Relaxed structures: Pnnm OsSb2(010) on R-3 CaPdF6(01-12)

3 cells of OsSb2(010) on 2 of CaPdF6(01-12), with [100] along [01-1-1]; the film is strained by +4.5% and −4.1% in the plane and +0.6% along its normal. The learned potential PET-MAD placed the film on the substrate, for up to three pairs of terminations. DFT then relaxed up to 6 Å on each side of the interface, with the rest of the substrate held and the rest of the film rigid, and the same atoms of each slab alone.

The interface (10 Ca, 60 F, 21 Os, 10 Pd and 42 Sb atoms), relaxed in r2SCAN+rVV10:
143
Lattice="0 5.7043 0 -10.1161 0 0 0 0 56" pbc="T T F"
F -6.681 5.679 7.142
F -1.623 5.679 7.142
F -8.258 3.657 8.134
F -3.2 3.657 8.134
F -9.078 0.579 8.159
F -4.02 0.579 8.159
Pd -7.537 5.327 8.775
Pd -2.479 5.327 8.775
Ca -10.022 2.443 8.902
Ca -4.964 2.443 8.902
F -6.835 1.287 9.418
F -1.777 1.287 9.418
F -6.002 4.363 9.386
F -0.944 4.363 9.386
F -8.384 4.961 10.49
F -3.326 4.961 10.49
F -9.229 2.137 10.932
F -4.171 2.137 10.932
F -6.587 2.762 11.928
F -1.529 2.762 11.928
F -5.749 0.155 11.977
F -0.691 0.155 11.977
Pd -5.058 1.829 12.6
Pd 0 1.829 12.6
Ca -7.587 4.681 12.6
Ca -2.529 4.681 12.6
F -9.428 3.507 13.212
F -4.369 3.507 13.212
F -8.572 0.909 13.26
F -3.514 0.909 13.26
F -5.913 1.52 14.284
F -0.855 1.52 14.284
F -6.732 4.38 14.678
F -1.674 4.38 14.678
F -9.131 4.991 15.703
F -4.073 4.991 15.703
F -8.276 2.394 15.75
F -3.218 2.394 15.75
Ca -5.058 1.219 16.363
Ca 0 1.219 16.363
Pd -7.587 4.071 16.363
Pd -2.529 4.071 16.363
F -6.899 0.045 16.975
F -1.84 0.045 16.975
F -6.043 3.152 17.023
F -0.985 3.152 17.023
F -8.442 3.762 18.047
F -3.384 3.762 18.047
F -9.261 0.919 18.441
F -4.203 0.919 18.441
F -6.602 1.529 19.465
F -1.544 1.529 19.465
F -5.747 4.636 19.513
F -0.689 4.636 19.513
Pd -10.09 0.594 20.144
Pd -5.081 0.623 20.115
Ca -7.516 3.444 20.088
Ca -2.475 3.447 20.226
F -9.321 2.295 20.623
F -4.412 2.316 20.694
F -8.598 5.188 21.034
F -3.636 5.355 20.967
F -6.095 0.479 21.751
F -0.802 0.263 21.877
F -1.18 3.137 22.168
F -6.705 3.477 22.474
F -3.598 3.423 22.867
F -8.992 2.386 23.086
Ca -9.599 4.515 23.056
Ca -5.105 4.909 23.283
Pd -7.23 1.849 23.586
Pd -2.118 2.658 23.868
F -5.449 1.299 24.204
F -7.89 0.037 24.293
F -0.641 1.727 24.813
F -3.45 5.351 24.795
F -0.546 4.9 24.996
F -5.924 4.342 25.329
F -3.073 2.647 25.614
F -8.386 3.083 25.773
Sb -0.509 0.477 26.564
Sb -7.203 5.528 26.563
Sb -3.956 5.561 26.697
Os -8.59 1.803 27.416
Os -5.591 1.671 27.547
Os -2.529 1.747 27.513
Sb -0.503 3.471 28.232
Sb -7.166 3.555 28.53
Sb -3.98 3.499 28.555
Sb -8.916 0.748 29.787
Sb -2.19 0.749 29.849
Sb -5.577 0.74 29.904
Os -0.497 4.637 30.771
Os -3.896 4.656 30.846
Os -7.243 4.651 30.855
Sb -8.936 2.834 31.785
Sb -5.564 2.834 31.785
Sb -2.192 2.834 31.785
Sb -7.25 5.687 33.23
Sb -3.878 5.687 33.23
Sb -0.506 5.687 33.23
Os -8.936 1.795 34.194
Os -5.564 1.795 34.194
Os -2.192 1.795 34.194
Sb -7.25 3.61 35.156
Sb -3.878 3.61 35.156
Sb -0.506 3.61 35.156
Sb -8.937 0.758 36.602
Sb -5.565 0.758 36.602
Sb -2.193 0.758 36.602
Os -7.251 4.647 37.565
Os -3.878 4.647 37.565
Os -0.506 4.647 37.565
Sb -8.936 2.834 38.527
Sb -5.564 2.834 38.527
Sb -2.192 2.834 38.527
Sb -7.25 5.687 39.972
Sb -3.878 5.687 39.972
Sb -0.506 5.687 39.972
Os -8.936 1.795 40.936
Os -5.564 1.795 40.936
Os -2.192 1.795 40.936
Sb -7.25 3.61 41.898
Sb -3.878 3.61 41.898
Sb -0.506 3.61 41.898
Sb -8.937 0.758 43.344
Sb -5.565 0.758 43.344
Sb -2.193 0.758 43.344
Os -7.254 4.665 44.323
Os -3.882 4.665 44.323
Os -0.51 4.665 44.323
Sb -8.938 2.855 45.253
Sb -5.566 2.855 45.253
Sb -2.194 2.855 45.253
Sb -7.253 5.678 46.819
Sb -3.881 5.678 46.819
Sb -0.509 5.678 46.819
Os -8.938 1.891 47.563
Os -5.566 1.891 47.563
Os -2.194 1.891 47.563
Sb -7.255 3.548 48.834
Sb -3.883 3.548 48.834
Sb -0.511 3.548 48.834

The strained slab of Pnnm OsSb2(010) alone (21 Os and 42 Sb atoms), relaxed in r2SCAN+rVV10:
63
Lattice="0 5.7043 0 -10.1161 0 0 0 0 35.84" pbc="T T F"
Sb -7.313 5.682 6.704
Sb -3.941 5.682 6.704
Sb -0.569 5.682 6.704
Os -8.999 1.677 7.914
Os -5.627 1.677 7.914
Os -2.255 1.677 7.914
Sb -7.313 3.566 8.712
Sb -3.941 3.566 8.712
Sb -0.569 3.566 8.712
Sb -8.999 0.707 10.225
Sb -5.627 0.707 10.225
Sb -2.255 0.707 10.225
Os -7.313 4.602 11.167
Os -3.941 4.602 11.167
Os -0.569 4.602 11.167
Sb -8.999 2.802 12.141
Sb -5.627 2.802 12.141
Sb -2.255 2.802 12.141
Sb -7.313 5.655 13.586
Sb -3.941 5.655 13.586
Sb -0.569 5.655 13.586
Os -8.999 1.763 14.549
Os -5.627 1.763 14.549
Os -2.255 1.763 14.549
Sb -7.313 3.578 15.512
Sb -3.941 3.578 15.512
Sb -0.569 3.578 15.512
Sb -9 0.726 16.958
Sb -5.628 0.726 16.958
Sb -2.256 0.726 16.958
Os -7.314 4.615 17.92
Os -3.942 4.615 17.92
Os -0.57 4.615 17.92
Sb -8.999 2.802 18.883
Sb -5.627 2.802 18.883
Sb -2.255 2.802 18.883
Sb -7.313 5.655 20.328
Sb -3.941 5.655 20.328
Sb -0.569 5.655 20.328
Os -8.999 1.763 21.291
Os -5.627 1.763 21.291
Os -2.255 1.763 21.291
Sb -7.313 3.578 22.254
Sb -3.941 3.578 22.254
Sb -0.569 3.578 22.254
Sb -9 0.726 23.7
Sb -5.628 0.726 23.7
Sb -2.256 0.726 23.7
Os -7.317 4.633 24.678
Os -3.945 4.633 24.678
Os -0.573 4.633 24.678
Sb -9.001 2.823 25.609
Sb -5.629 2.823 25.609
Sb -2.257 2.823 25.609
Sb -7.316 5.646 27.174
Sb -3.944 5.646 27.174
Sb -0.572 5.646 27.174
Os -9.001 1.859 27.918
Os -5.629 1.859 27.918
Os -2.257 1.859 27.918
Sb -7.318 3.516 29.19
Sb -3.946 3.516 29.19
Sb -0.574 3.516 29.19
